Relaxed structures: Cs2TlAs

The amount of Hg in Cs2TlAs was varied, by putting it in place of one Tl atom in cells of 32 and 16 atoms. In each cell the atoms and the lattice relaxed.

Cs2TlAs (P21/m), relaxed in r2SCAN (VASP):
{"group": "P2_1/m", "cell": {"a": 8.269, "b": 5.095, "c": 8.507, "beta": 112.03}, "sites": [["As", "2e", 0.3724, 0.25, 0.6445], ["Cs", "2e", 0.11, 0.75, 0.3614], ["Cs", "2e", 0.2902, 0.75, 0.9288], ["Tl", "2e", 0.4028, 0.25, 0.312]]}

Hg substituting for Tl in Cs2TlAs (P21/m), 12.5% Hg, spin-polarized, relaxed in r2SCAN (VASP):
32
Lattice="0 -10.1533 0 5.3202 -5.0767 7.7913 -11.2023 0 8.1941" pbc="T T T"
Cs -0.154 -6.346 2.862
Cs -0.148 -1.269 2.91
Cs -2.777 -8.884 5.12
As 1.216 -8.895 5.085
Cs -2.777 -3.807 5.12
As 1.216 -3.796 5.085
Hg 2.756 -6.346 5.248
As -7.072 -8.885 5.286
As -7.072 -3.807 5.286
Tl 2.921 -11.422 5.403
Tl -5.348 -6.346 5.576
Tl -5.346 -1.269 5.575
Cs -0.328 -11.422 7.409
Cs -0.314 -6.346 7.356
Cs -8.62 -6.346 7.552
Cs -8.577 -1.269 7.579
Cs 2.737 -13.996 8.399
Cs 2.737 -8.849 8.399
Cs -5.524 -8.889 8.613
Cs -5.524 -3.803 8.613
Tl -0.517 -13.958 10.415
Tl -0.517 -8.887 10.415
Tl -8.792 -8.889 10.594
Tl -8.792 -3.803 10.594
As 1.228 -11.422 10.706
As 1.209 -6.346 10.708
As -7.06 -11.422 10.909
Cs -3.112 -11.422 10.899
As -7.078 -6.346 10.901
Cs -3.091 -6.346 10.88
Cs -5.798 -14.01 13.134
Cs -5.798 -8.835 13.134

Hg substituting for Tl in Cs2TlAs (P21/m), 12.5% Hg, spin-polarized, relaxed in PBEsol (VASP):
32
Lattice="0 -9.885 0 5.4007 -4.9425 7.8658 -11.0074 0 8.0236" pbc="T T T"
Cs -0.166 -6.178 2.756
Cs -0.068 -11.121 3.018
Cs -2.696 -8.646 5.039
Hg 2.584 -6.178 5.013
Cs -2.696 -3.71 5.039
As -6.971 -8.647 5.216
As 1.285 -8.605 5.15
As 1.285 -3.751 5.15
As -6.971 -3.709 5.216
Tl 2.979 -11.121 5.434
Tl -5.261 -6.178 5.475
Tl -5.256 -1.236 5.473
Cs -0.268 -6.178 7.396
Cs -0.189 -11.121 7.458
Cs -8.43 -6.178 7.464
Cs -8.366 -1.236 7.495
Cs 2.822 -13.643 8.424
Cs 2.822 -8.598 8.424
Cs -5.336 -8.656 8.495
Cs -5.336 -3.701 8.495
Tl -0.318 -13.586 10.438
Tl -0.318 -8.655 10.438
Tl -8.536 -8.674 10.461
Tl -8.536 -3.682 10.461
As 1.429 -11.121 10.693
As 1.4 -6.178 10.696
As -6.809 -11.121 10.8
As -6.821 -6.178 10.786
Cs -2.911 -11.121 10.902
Cs -2.88 -6.178 10.885
Cs -5.587 -8.59 13.019
Cs -5.587 -3.766 13.019

Hg substituting for Tl in Cs2TlAs (P21/m), 25% Hg, spin-polarized, relaxed in r2SCAN (VASP):
16
Lattice="5.3495 0 7.8443 -8.2625 5.0572 0.1719 -8.2625 -5.0572 0.1719" pbc="T T T"
Cs -2.562 1.308 0.592
Cs -10.824 1.221 0.764
Tl -5.83 -3.798 2.6
Tl -5.83 1.269 2.6
As -4.094 -1.264 2.916
Cs -0.137 -1.264 2.923
As -12.363 -1.264 3.08
Cs -8.417 -1.264 3.111
Cs -2.83 -3.748 5.147
Cs -2.83 1.22 5.147
As 1.245 1.256 5.124
As -7.018 1.273 5.296
Hg -5.497 -1.264 5.427
Tl -5.312 3.793 5.602
Cs -0.272 -1.264 7.445
Cs -8.57 -1.264 7.559

Hg substituting for Tl in Cs2TlAs (P21/m), 25% Hg, spin-polarized, relaxed in PBEsol (VASP):
16
Lattice="5.4405 0 7.9141 -8.2136 4.9213 0.0442 -8.2136 -4.9213 0.0442" pbc="T T T"
Cs -2.537 1.27 0.527
Cs -10.751 1.19 0.571
Tl -5.713 -3.699 2.528
Tl -5.713 1.238 2.528
As -3.972 -1.23 2.838
As -12.207 -1.23 2.87
Cs -8.345 -1.23 2.968
Cs -0.059 -1.23 2.982
Cs -2.754 -3.646 5.067
Cs -2.754 1.186 5.067
Hg -5.5 -1.23 5.195
As -6.906 1.21 5.222
As 1.307 1.25 5.178
Tl -5.222 3.691 5.491
Cs -8.425 -1.23 7.458
Cs -0.128 -1.23 7.487
